Relaxed surfaces of NbSbO5 (Cc)

Miller indices refer to the conventional cell with roughly a = 12.7 Å, b = 4.8 Å, c = 5.5 Å, beta = 104.5°. A slab's termination, or an adsorbate's site, needn't be the most stable one. Unless it was free, the lattice is the bulk crystal's, which may come from another functional.

A (100) slab (4 Nb, 20 O and 4 Sb atoms), relaxed in r2SCAN with the first 12 atoms held:
28
Lattice="4.8164 0 0 0 5.4513 0 0 0 26.1777" pbc="T T F"
O 0.305 0.651 11.328
O 4.512 3.376 11.328
Nb 1.248 2.183 11.592
Nb 3.568 4.909 11.592
O 2.786 1.245 12.501
O 2.031 3.971 12.501
O 0.356 2.323 13.677
O 4.46 5.048 13.677
Sb 3.579 1.275 14.387
Sb 1.238 4.001 14.387
O 2.052 0.195 14.935
O 2.764 2.921 14.935
O 2.119 1.108 7.25
O 2.698 3.833 7.25
Sb 1.307 2.707 8.045
Sb 3.51 5.432 8.045
O 4.495 1.665 8.248
O 0.321 4.39 8.248
O 1.915 2.57 9.891
O 2.902 5.296 9.891
O 4.344 1.04 16.154
O 0.472 3.766 16.154
Nb 3.747 0.945 17.918
Nb 1.07 3.671 17.918
O 2.262 2.125 17.981
O 2.554 4.851 17.981
O 4.688 2.388 18.768
O 0.129 5.114 18.768

A (010) slab (10 Nb, 50 O and 10 Sb atoms), relaxed in r2SCAN:
70
Lattice="5.4513 0 0 2.389 12.574 0 0 0 26.2115" pbc="T T F"
O 2.681 10.808 7.05
O 2.1 1.874 7.245
O 5.974 8.996 7.196
O 4.391 3.428 7.289
O 5.345 6.12 7.525
Nb 3.517 1.879 8.19
Sb 6.744 10.705 8.2
Nb 5.062 7.829 8.253
O 3.99 0.061 8.437
Sb 5.514 4.403 8.494
O 1.816 4.897 9.05
O 3.279 7.802 8.958
O 5.05 10.141 9.125
O 5.592 2.574 9.315
O 6.102 7.665 9.776
O 1.357 0.009 9.92
O 2.811 2.566 9.931
O 4.403 5.076 9.883
O 2.307 10.09 9.876
Nb 2.329 8.004 10.606
Nb 1.015 1.635 10.724
Sb 2.804 4.439 10.74
Sb 4.032 10.796 10.691
O 2.581 6.32 11.328
O 4.007 8.863 11.434
O 5.668 11.37 11.523
O 1.132 3.788 11.585
O 4.923 1.35 11.676
O 6.716 8.874 12.195
O 2.215 1.448 12.289
O 3.884 3.753 12.299
O 2.976 11.306 12.252
O 5.309 6.242 12.357
Nb 4.979 7.932 13.005
Sb 6.751 10.748 13.003
Nb 3.785 1.645 13.206
Sb 5.557 4.461 13.209
O 3.41 7.735 13.923
O 5.079 10.04 13.912
O 6.504 12.529 13.854
O 5.521 2.587 14.017
O 1.782 5.019 13.96
O 6.117 7.637 14.535
O 2.326 10.075 14.626
O 4.473 5.083 14.689
O 2.812 2.576 14.777
O 1.386 0.033 14.884
Sb 2.838 4.509 15.52
Nb 2.21 7.922 15.488
Sb 3.999 10.726 15.471
Nb 1.135 1.717 15.606
O 1.112 3.803 16.336
O 2.552 6.296 16.292
O 4.005 8.853 16.28
O 5.598 11.363 16.329
O 4.908 1.378 16.436
O 6.787 8.861 16.896
O 3.856 3.854 17.087
O 3.01 11.184 17.162
O 2.084 1.515 17.254
Sb 6.709 10.69 17.717
O 5.184 6.348 17.774
Nb 3.868 1.542 17.959
Sb 5.55 4.418 18.012
Nb 4.711 8.166 18.022
O 6.54 12.407 18.687
O 5.586 9.715 18.923
O 4.779 2.709 19.015
O 3.294 8.161 18.967
O 1.487 4.521 19.161

A (11-1) slab (6 Nb, 30 O and 6 Sb atoms), relaxed in r2SCAN with the first 16 atoms held:
42
Lattice="6.9044 0 0 2.8888 6.676 0 0 0 26.0734" pbc="T T F"
O 3.419 2.171 10.971
O 7.414 2.074 11.521
O 5.206 0.07 11.814
O 5.491 6.535 12.309
O 3.218 4.781 12.543
Nb 3.649 1.5 12.646
Nb 5.063 4.788 12.581
O 5.221 2.696 13.06
O 7.242 4.375 13.076
Sb 7.208 2.383 13.434
Sb 8.676 5.76 13.484
O 2.276 2.264 13.614
O 7.058 0.517 13.841
O 4.353 0.301 14.29
O 5.099 4.919 14.552
O 2.19 4.822 15.102
O 4.837 5.882 6.978
O 3.828 3.43 8.279
O 6.439 3.931 8.286
Nb 4.934 5.128 8.494
O 1.51 1.98 8.992
Nb 3.325 1.902 9.117
O 6.62 6.596 9.103
O 5.595 1.539 9.435
O 3.421 6.024 9.496
Sb 6.943 3.027 9.916
Sb 8.495 6.294 9.934
O 8.311 4.424 10.197
O 5.525 4.169 10.756
O 6.937 2.804 15.403
O 4.189 2.645 15.927
Nb 3.823 0.874 16.06
O 2.035 0.981 16.222
Nb 5.248 4.288 16.37
O 6.826 5.584 16.724
O 5.772 0.529 16.857
Sb 8.846 5.247 16.938
O 3.869 5.174 17.237
Sb 7.433 1.997 17.28
O 5.962 3.223 17.73
O 1.771 3.537 17.696
O 0.879 1.01 18.757

A (111) slab (8 Nb, 40 O and 8 Sb atoms), relaxed in r2SCAN with the first 24 atoms held:
56
Lattice="6.9044 0 0 -0.471 7.2589 0 0 0 27.3237" pbc="T T F"
O 6.01 6.045 11.184
Sb 1.352 1.952 11.385
Sb 1.093 5.625 11.431
O 3.065 5.428 11.519
O 1.77 0.204 12.047
O 4.679 0.762 12.041
Nb 4.438 6.259 12.43
O 2.798 2.722 12.504
Nb 4.643 2.686 12.49
O -0.083 2.13 12.817
O 0.943 4.92 13.206
O 5.142 4.442 13.347
O 5.995 6.847 13.977
O 3.391 6.325 14.104
O 4.801 1.873 14.477
Sb 6.788 1.453 14.725
Sb 6.577 5.039 14.679
O 1.856 1.256 14.813
O 0.09 3.29 15.34
O 2.999 3.849 15.334
Nb 3.229 2.087 15.724
O 1.118 5.808 15.797
Nb 2.963 5.772 15.784
O 5.142 5.217 16.111
O 2.692 0.845 7.194
O 6.834 0.057 7.468
O 2.885 4.582 7.677
O 0.77 2.879 7.917
O 4.658 2.54 8.099
Sb 2.501 6.429 8.14
Sb 2.676 2.607 8.155
O 5.938 4.94 8.721
Nb 6.144 3.177 9.067
Nb 5.938 6.892 9.076
O 4.015 6.905 9.151
O 1.143 6.344 9.507
O 2.674 1.887 9.909
O -0.04 1.367 10.023
O 0.857 3.785 10.614
O 5.118 3.207 10.786
O 6.673 0.715 16.475
O 3.99 0.278 16.592
O 4.907 2.701 17.27
O 2.242 2.065 17.468
O 3.002 5.005 17.609
Sb 5.456 0.861 17.993
Sb 5.197 4.515 18.052
O 0.22 4.31 18.45
O 5.305 6.334 18.641
O 0.129 1.284 19.068
Nb 2.065 1.343 19.176
Nb 1.981 4.7 19.166
O 3.979 1.083 19.251
O 4.062 4.227 19.617
O 1.677 6.415 19.702
O 1.949 2.935 20.148
